Relaxed structures from a DFT study of WCl5 adsorbed on bare Mo(110)

They can include metastable forms and reference structures, such as a clean host or a free molecule. Learned potentials proposed many of the starting structures, and made any amorphous part.

A slab (Cl5Mo64W, net moment 0.6 μB), relaxed in r2SCAN+rVV10 with the first 32 atoms held:
70
Lattice="10.8912 0 0 -3.6304 10.2683 0 0 0 28" pbc="T T F"
Mo 0.908 1.284 5
Mo 3.63 1.284 5
Mo 6.353 1.284 5
Mo 9.076 1.284 5
Mo 0 3.851 5
Mo 2.723 3.851 5
Mo 5.446 3.851 5
Mo 8.168 3.851 5
Mo -0.908 6.418 5
Mo 1.815 6.418 5
Mo 4.538 6.418 5
Mo 7.261 6.418 5
Mo -1.815 8.985 5
Mo 0.908 8.985 5
Mo 3.63 8.985 5
Mo 6.353 8.985 5
Mo 0 0 7.223
Mo 2.723 0 7.223
Mo 5.446 0 7.223
Mo 8.168 0 7.223
Mo -0.908 2.567 7.223
Mo 1.815 2.567 7.223
Mo 4.538 2.567 7.223
Mo 7.261 2.567 7.223
Mo -1.815 5.134 7.223
Mo 0.908 5.134 7.223
Mo 3.63 5.134 7.223
Mo 6.353 5.134 7.223
Mo -2.723 7.701 7.223
Mo 0 7.701 7.223
Mo 2.723 7.701 7.223
Mo 5.446 7.701 7.223
Mo 6.356 1.278 9.447
Mo 5.438 3.834 9.436
Mo 2.715 3.853 9.45
Mo -0.9 6.433 9.436
Mo 1.823 6.414 9.45
Mo -1.819 8.99 9.447
Mo 0.899 1.283 9.454
Mo 3.625 1.278 9.46
Mo 9.062 1.288 9.471
Mo 0.009 3.841 9.455
Mo 8.158 3.848 9.455
Mo 4.528 6.427 9.455
Mo 7.271 6.419 9.455
Mo 0.913 8.99 9.46
Mo 3.639 8.985 9.454
Mo 6.368 8.979 9.472
Mo 2.711 0.011 11.577
Mo 8.162 0.001 11.588
Mo 1.846 2.543 11.59
Mo -0.841 2.55 11.617
Mo 4.529 2.554 11.552
Mo 0.967 5.115 11.618
Mo 6.322 5.115 11.574
Mo -1.783 5.152 11.577
Mo 3.571 5.154 11.619
Mo 0.008 7.713 11.552
Mo 2.691 7.725 11.59
Mo 5.378 7.718 11.615
Mo -3.624 10.267 11.589
Mo 1.825 10.255 11.576
Mo 7.24 2.565 11.708
Mo -2.702 7.701 11.71
Cl -0.783 4.285 13.718
Cl 5.307 5.969 13.715
W 7.712 5.134 13.758
Cl 7.069 2.79 14.115
Cl -2.549 7.48 14.121
Cl 7.718 5.127 16.147

A slab (Cl5Mo64W), relaxed in r2SCAN+rVV10 with the first 32 atoms held:
70
Lattice="10.8912 0 0 -3.6304 10.2683 0 0 0 28" pbc="T T F"
Mo 0.908 1.284 5
Mo 3.63 1.284 5
Mo 6.353 1.284 5
Mo 9.076 1.284 5
Mo 0 3.851 5
Mo 2.723 3.851 5
Mo 5.446 3.851 5
Mo 8.168 3.851 5
Mo -0.908 6.418 5
Mo 1.815 6.418 5
Mo 4.538 6.418 5
Mo 7.261 6.418 5
Mo -1.815 8.985 5
Mo 0.908 8.985 5
Mo 3.63 8.985 5
Mo 6.353 8.985 5
Mo 0 0 7.223
Mo 2.723 0 7.223
Mo 5.446 0 7.223
Mo 8.168 0 7.223
Mo -0.908 2.567 7.223
Mo 1.815 2.567 7.223
Mo 4.538 2.567 7.223
Mo 7.261 2.567 7.223
Mo -1.815 5.134 7.223
Mo 0.908 5.134 7.223
Mo 3.63 5.134 7.223
Mo 6.353 5.134 7.223
Mo -2.723 7.701 7.223
Mo 0 7.701 7.223
Mo 2.723 7.701 7.223
Mo 5.446 7.701 7.223
Mo 0.922 1.307 9.437
Mo 8.167 3.832 9.422
Mo -0.003 3.869 9.442
Mo 5.463 3.854 9.434
Mo -0.921 6.431 9.449
Mo 4.512 6.388 9.43
Mo 0.922 9.002 9.416
Mo 3.641 1.28 9.461
Mo 6.362 1.279 9.46
Mo 9.087 1.284 9.456
Mo 2.728 3.826 9.457
Mo 1.81 6.414 9.464
Mo 7.259 6.418 9.475
Mo -1.808 8.976 9.458
Mo 3.629 8.963 9.452
Mo 6.369 8.981 9.472
Mo 0.083 0.024 11.601
Mo 2.804 0 11.602
Mo 1.774 2.615 11.575
Mo 4.573 2.568 11.636
Mo 7.195 2.58 11.569
Mo 9.96 2.583 11.611
Mo 0.939 5.096 11.563
Mo 3.676 5.114 11.588
Mo 6.412 5.088 11.586
Mo 9.081 5.096 11.61
Mo 0.033 7.724 11.614
Mo 2.619 7.725 11.628
Mo 1.923 10.229 11.587
Mo 5.415 7.635 11.668
Mo 4.562 10.257 11.686
Mo 8.132 7.736 11.773
Cl 3.079 1.71 13.519
Cl -1.21 6.641 13.515
W 6.559 8.822 13.513
Cl 3.748 6.654 13.556
Cl 9.62 1.002 13.65
Cl 6.999 7.88 15.546

A slab (Cl5Mo64W), relaxed in r2SCAN+rVV10 with the first 32 atoms held:
70
Lattice="10.8912 0 0 -3.6304 10.2683 0 0 0 28" pbc="T T F"
Mo 0.908 1.284 5
Mo 3.63 1.284 5
Mo 6.353 1.284 5
Mo 9.076 1.284 5
Mo 0 3.851 5
Mo 2.723 3.851 5
Mo 5.446 3.851 5
Mo 8.168 3.851 5
Mo -0.908 6.418 5
Mo 1.815 6.418 5
Mo 4.538 6.418 5
Mo 7.261 6.418 5
Mo -1.815 8.985 5
Mo 0.908 8.985 5
Mo 3.63 8.985 5
Mo 6.353 8.985 5
Mo 0 0 7.223
Mo 2.723 0 7.223
Mo 5.446 0 7.223
Mo 8.168 0 7.223
Mo -0.908 2.567 7.223
Mo 1.815 2.567 7.223
Mo 4.538 2.567 7.223
Mo 7.261 2.567 7.223
Mo -1.815 5.134 7.223
Mo 0.908 5.134 7.223
Mo 3.63 5.134 7.223
Mo 6.353 5.134 7.223
Mo -2.723 7.701 7.223
Mo 0 7.701 7.223
Mo 2.723 7.701 7.223
Mo 5.446 7.701 7.223
Mo 0.912 1.267 9.423
Mo 3.611 1.256 9.421
Mo 5.445 3.85 9.436
Mo -0.912 6.434 9.423
Mo 7.28 6.445 9.421
Mo -1.815 8.985 9.446
Mo 0.891 8.983 9.423
Mo 6.37 8.986 9.423
Mo 6.348 1.273 9.47
Mo 9.061 1.294 9.496
Mo 2.714 3.842 9.47
Mo 0 3.851 9.475
Mo 8.176 3.859 9.47
Mo 1.83 6.407 9.496
Mo 4.543 6.428 9.47
Mo 3.63 8.985 9.475
Mo 2.745 0.032 11.542
Mo 8.146 7.669 11.542
Mo 5.453 0.024 11.649
Mo -0.801 2.487 11.583
Mo 4.523 2.546 11.559
Mo 1.835 2.582 11.649
Mo 9.057 5.119 11.649
Mo 0.8 5.214 11.584
Mo 6.368 5.156 11.557
Mo -0.004 7.704 11.59
Mo 5.438 7.678 11.649
Mo 2.612 7.775 11.584
Mo 4.649 10.194 11.584
Mo -3.626 10.265 11.59
Mo 7.228 2.59 11.878
Mo 3.663 5.111 11.875
W 5.448 3.853 13.435
Cl 6.996 0.636 13.569
Cl 8.994 3.46 13.569
Cl 1.899 4.24 13.569
Cl 3.895 7.065 13.569
Cl 5.453 3.867 15.729

A slab (Cl5Mo64W), relaxed in r2SCAN+rVV10 with the first 32 atoms held:
70
Lattice="10.8912 0 0 -3.6304 10.2683 0 0 0 28" pbc="T T F"
Mo 0.908 1.284 5
Mo 3.63 1.284 5
Mo 6.353 1.284 5
Mo 9.076 1.284 5
Mo 0 3.851 5
Mo 2.723 3.851 5
Mo 5.446 3.851 5
Mo 8.168 3.851 5
Mo -0.908 6.418 5
Mo 1.815 6.418 5
Mo 4.538 6.418 5
Mo 7.261 6.418 5
Mo -1.815 8.985 5
Mo 0.908 8.985 5
Mo 3.63 8.985 5
Mo 6.353 8.985 5
Mo 0 0 7.223
Mo 2.723 0 7.223
Mo 5.446 0 7.223
Mo 8.168 0 7.223
Mo -0.908 2.567 7.223
Mo 1.815 2.567 7.223
Mo 4.538 2.567 7.223
Mo 7.261 2.567 7.223
Mo -1.815 5.134 7.223
Mo 0.908 5.134 7.223
Mo 3.63 5.134 7.223
Mo 6.353 5.134 7.223
Mo -2.723 7.701 7.223
Mo 0 7.701 7.223
Mo 2.723 7.701 7.223
Mo 5.446 7.701 7.223
Mo 3.624 1.264 9.43
Mo 0.012 3.869 9.442
Mo 1.815 6.434 9.442
Mo 7.269 6.44 9.428
Mo 0.886 8.986 9.439
Mo 3.605 8.972 9.422
Mo 6.331 8.982 9.448
Mo 0.898 1.302 9.477
Mo 6.34 1.279 9.467
Mo 9.082 1.272 9.452
Mo 5.453 3.845 9.455
Mo 2.721 3.851 9.472
Mo 8.171 3.851 9.483
Mo -0.907 6.42 9.454
Mo 4.552 6.41 9.458
Mo -1.829 9.001 9.458
Mo 2.703 7.67 11.53
Mo 5.4 0.038 11.63
Mo 1.929 2.543 11.599
Mo 4.527 2.612 11.61
Mo 7.38 2.567 11.65
Mo 0.862 5.148 11.609
Mo 6.335 5.142 11.625
Mo 3.593 5.194 11.572
Mo 9.024 5.192 11.58
Mo -2.721 7.7 11.568
Mo -0.015 7.691 11.576
Mo 5.465 7.656 11.589
Mo 4.505 10.166 11.61
Mo -0.874 10.265 11.589
Mo 10.886 0.004 11.727
Mo 9.941 2.562 11.749
Cl 0.685 3.549 13.511
Cl 5.937 3.529 13.514
W 9.162 0.961 13.628
Cl 6.774 0.217 13.81
Cl 0.387 0.063 14.212
Cl 8.864 2.11 15.634

A slab (Cl5Mo64W), relaxed in rev-vdW-DF2 with the first 32 atoms held:
70
Lattice="10.9054 0 0 -3.6351 10.2817 0 0 0 28.0364" pbc="T T F"
Mo 0.909 1.286 5.007
Mo 3.635 1.286 5.007
Mo 6.361 1.286 5.007
Mo 9.088 1.286 5.007
Mo 0 3.856 5.007
Mo 2.727 3.856 5.007
Mo 5.453 3.856 5.007
Mo 8.179 3.856 5.007
Mo -0.909 6.426 5.007
Mo 1.817 6.426 5.007
Mo 4.544 6.426 5.007
Mo 7.27 6.426 5.007
Mo -1.817 8.997 5.007
Mo 0.909 8.997 5.007
Mo 3.635 8.997 5.007
Mo 6.361 8.997 5.007
Mo 0 0 7.232
Mo 2.727 0 7.232
Mo 5.453 0 7.232
Mo 8.179 0 7.232
Mo -0.909 2.57 7.232
Mo 1.817 2.57 7.232
Mo 4.544 2.57 7.232
Mo 7.27 2.57 7.232
Mo -1.817 5.141 7.232
Mo 0.909 5.141 7.232
Mo 3.635 5.141 7.232
Mo 6.361 5.141 7.232
Mo -2.727 7.711 7.232
Mo 0 7.711 7.232
Mo 2.727 7.711 7.232
Mo 5.453 7.711 7.232
Mo 5.445 3.84 9.447
Mo -0.901 6.441 9.447
Mo 0.9 1.286 9.465
Mo 3.63 1.278 9.471
Mo 6.366 1.281 9.459
Mo 9.074 1.289 9.479
Mo 0.008 3.846 9.464
Mo 2.721 3.859 9.461
Mo 8.169 3.853 9.468
Mo 1.823 6.422 9.461
Mo 4.536 6.435 9.464
Mo 7.28 6.428 9.468
Mo -1.822 9.001 9.459
Mo 0.914 9.003 9.471
Mo 3.644 8.995 9.465
Mo 6.375 8.992 9.479
Mo 2.719 0.01 11.591
Mo 8.172 0.002 11.605
Mo -0.837 2.547 11.634
Mo 1.851 2.546 11.605
Mo 4.532 2.561 11.569
Mo 0.972 5.121 11.629
Mo 6.326 5.125 11.591
Mo -1.782 5.157 11.591
Mo 3.572 5.161 11.629
Mo 0.012 7.721 11.568
Mo 2.692 7.736 11.605
Mo 5.381 7.735 11.634
Mo -3.629 10.279 11.605
Mo 1.825 10.271 11.591
Mo 7.263 2.561 11.713
Mo -2.719 7.721 11.713
Cl -0.797 4.252 13.727
Cl 5.34 6.032 13.726
W 7.724 5.143 13.761
Cl 7.031 2.805 14.116
Cl -2.489 7.48 14.117
Cl 7.721 5.143 16.157

A slab (Cl5Mo64W), relaxed in vdW-DF2 with the first 32 atoms held:
70
Lattice="11.1831 0 0 -3.7277 10.5435 0 0 0 28.7504" pbc="T T F"
Mo 0.932 1.318 5.134
Mo 3.727 1.318 5.134
Mo 6.523 1.318 5.134
Mo 9.319 1.318 5.134
Mo 0 3.954 5.134
Mo 2.796 3.954 5.134
Mo 5.592 3.954 5.134
Mo 8.387 3.954 5.134
Mo -0.932 6.59 5.134
Mo 1.864 6.59 5.134
Mo 4.66 6.59 5.134
Mo 7.456 6.59 5.134
Mo -1.864 9.226 5.134
Mo 0.932 9.226 5.134
Mo 3.727 9.226 5.134
Mo 6.523 9.226 5.134
Mo 0 0 7.417
Mo 2.796 0 7.417
Mo 5.592 0 7.417
Mo 8.387 0 7.417
Mo -0.932 2.636 7.417
Mo 1.864 2.636 7.417
Mo 4.66 2.636 7.417
Mo 7.456 2.636 7.417
Mo -1.864 5.272 7.417
Mo 0.932 5.272 7.417
Mo 3.727 5.272 7.417
Mo 6.523 5.272 7.417
Mo -2.796 7.907 7.417
Mo 0 7.907 7.417
Mo 2.796 7.907 7.417
Mo 5.592 7.907 7.417
Mo 0.931 1.315 9.7
Mo 3.722 1.311 9.716
Mo 6.525 1.312 9.696
Mo 9.302 1.333 9.724
Mo 5.584 3.94 9.696
Mo 0.001 3.961 9.718
Mo 2.777 3.965 9.714
Mo 8.35 3.963 9.711
Mo -0.926 6.603 9.697
Mo 1.882 6.577 9.714
Mo 4.658 6.582 9.718
Mo 7.493 6.58 9.71
Mo -1.865 9.231 9.696
Mo 0.937 9.231 9.716
Mo 3.729 9.229 9.7
Mo 6.54 9.21 9.725
Mo -0.896 2.589 11.849
Mo 4.652 2.602 11.845
Mo 0.005 7.94 11.846
Mo 5.556 7.954 11.848
Mo 2.773 0.005 11.888
Mo 8.366 0.009 11.881
Mo 1.868 2.623 11.897
Mo 2.791 7.919 11.898
Mo -3.706 10.535 11.882
Mo 1.886 10.536 11.887
Mo 7.458 2.639 12.031
Mo 0.978 5.229 11.975
Mo 6.484 5.228 11.952
Mo -1.829 5.314 11.952
Mo 3.68 5.315 11.978
Mo 8.386 7.901 12.031
W 7.915 5.26 14.159
Cl -0.634 5.152 14.297
Cl 5.261 5.36 14.286
Cl 7.745 2.747 14.519
Cl 8.079 7.781 14.516
Cl 7.898 5.268 16.612

A slab (Cl5Mo64W), relaxed in rev-vdW-DF2 with the first 32 atoms held:
70
Lattice="10.9054 0 0 -3.6351 10.2817 0 0 0 28.0364" pbc="T T F"
Mo 0.909 1.286 5.007
Mo 3.635 1.286 5.007
Mo 6.361 1.286 5.007
Mo 9.088 1.286 5.007
Mo 0 3.856 5.007
Mo 2.727 3.856 5.007
Mo 5.453 3.856 5.007
Mo 8.179 3.856 5.007
Mo -0.909 6.426 5.007
Mo 1.817 6.426 5.007
Mo 4.544 6.426 5.007
Mo 7.27 6.426 5.007
Mo -1.817 8.997 5.007
Mo 0.909 8.997 5.007
Mo 3.635 8.997 5.007
Mo 6.361 8.997 5.007
Mo 0 0 7.232
Mo 2.727 0 7.232
Mo 5.453 0 7.232
Mo 8.179 0 7.232
Mo -0.909 2.57 7.232
Mo 1.817 2.57 7.232
Mo 4.544 2.57 7.232
Mo 7.27 2.57 7.232
Mo -1.817 5.141 7.232
Mo 0.909 5.141 7.232
Mo 3.635 5.141 7.232
Mo 6.361 5.141 7.232
Mo -2.727 7.711 7.232
Mo 0 7.711 7.232
Mo 2.727 7.711 7.232
Mo 5.453 7.711 7.232
Mo 0.912 1.27 9.434
Mo 3.617 1.26 9.43
Mo 5.453 3.856 9.447
Mo -0.912 6.441 9.434
Mo 7.288 6.451 9.43
Mo 0.893 8.995 9.434
Mo 6.377 8.998 9.434
Mo 6.358 1.277 9.481
Mo 9.071 1.297 9.505
Mo 2.719 3.85 9.481
Mo 0 3.856 9.485
Mo 8.186 3.862 9.481
Mo 1.835 6.414 9.505
Mo 4.547 6.434 9.481
Mo -1.818 8.996 9.458
Mo 3.635 8.996 9.485
Mo 2.747 0.029 11.558
Mo -0.801 2.49 11.595
Mo 4.527 2.546 11.576
Mo 0.801 5.222 11.596
Mo 6.379 5.165 11.575
Mo -0.007 7.716 11.605
Mo 8.159 7.682 11.557
Mo 2.614 7.786 11.595
Mo 4.656 10.207 11.596
Mo -3.628 10.277 11.605
Mo 5.458 0.025 11.66
Mo 1.839 2.584 11.66
Mo 9.066 5.127 11.66
Mo 5.447 7.686 11.66
Mo 7.242 2.59 11.887
Mo 3.663 5.121 11.887
W 5.454 3.857 13.455
Cl 7.004 0.64 13.582
Cl 9.002 3.465 13.582
Cl 1.904 4.246 13.581
Cl 3.902 7.071 13.581
Cl 5.46 3.864 15.759

A slab (Cl5Mo64W), relaxed in vdW-DF2 with the first 32 atoms held:
70
Lattice="11.1831 0 0 -3.7277 10.5435 0 0 0 28.7504" pbc="T T F"
Mo 0.932 1.318 5.134
Mo 3.727 1.318 5.134
Mo 6.523 1.318 5.134
Mo 9.319 1.318 5.134
Mo 0 3.954 5.134
Mo 2.796 3.954 5.134
Mo 5.592 3.954 5.134
Mo 8.387 3.954 5.134
Mo -0.932 6.59 5.134
Mo 1.864 6.59 5.134
Mo 4.66 6.59 5.134
Mo 7.456 6.59 5.134
Mo -1.864 9.226 5.134
Mo 0.932 9.226 5.134
Mo 3.727 9.226 5.134
Mo 6.523 9.226 5.134
Mo 0 0 7.417
Mo 2.796 0 7.417
Mo 5.592 0 7.417
Mo 8.387 0 7.417
Mo -0.932 2.636 7.417
Mo 1.864 2.636 7.417
Mo 4.66 2.636 7.417
Mo 7.456 2.636 7.417
Mo -1.864 5.272 7.417
Mo 0.932 5.272 7.417
Mo 3.727 5.272 7.417
Mo 6.523 5.272 7.417
Mo -2.796 7.907 7.417
Mo 0 7.907 7.417
Mo 2.796 7.907 7.417
Mo 5.592 7.907 7.417
Mo 0.936 1.302 9.676
Mo 3.708 1.29 9.669
Mo 6.517 1.308 9.73
Mo 2.788 3.945 9.73
Mo 0 3.954 9.733
Mo 5.591 3.954 9.696
Mo 8.394 3.963 9.73
Mo -0.936 6.605 9.676
Mo 4.666 6.599 9.73
Mo 7.475 6.617 9.669
Mo -1.864 9.226 9.699
Mo 0.916 9.224 9.676
Mo 3.728 9.226 9.733
Mo 6.539 9.227 9.676
Mo 9.302 1.33 9.753
Mo 1.881 6.577 9.753
Mo 2.82 0.033 11.848
Mo 8.364 7.874 11.848
Mo 0.001 -0.001 11.898
Mo -0.818 2.545 11.891
Mo 4.646 2.617 11.884
Mo 6.537 5.291 11.884
Mo 0.817 5.363 11.891
Mo -0.002 7.909 11.898
Mo 2.672 7.985 11.891
Mo 4.784 10.466 11.891
Mo 5.583 0.02 11.955
Mo 1.886 2.634 11.955
Mo 9.297 5.273 11.955
Mo 5.6 7.887 11.955
Mo 7.406 2.671 12.194
Mo 3.777 5.237 12.192
W 5.591 3.953 13.813
Cl 7.194 0.603 13.968
Cl 9.283 3.559 13.968
Cl 1.9 4.348 13.968
Cl 3.989 7.301 13.968
Cl 5.573 3.957 16.161
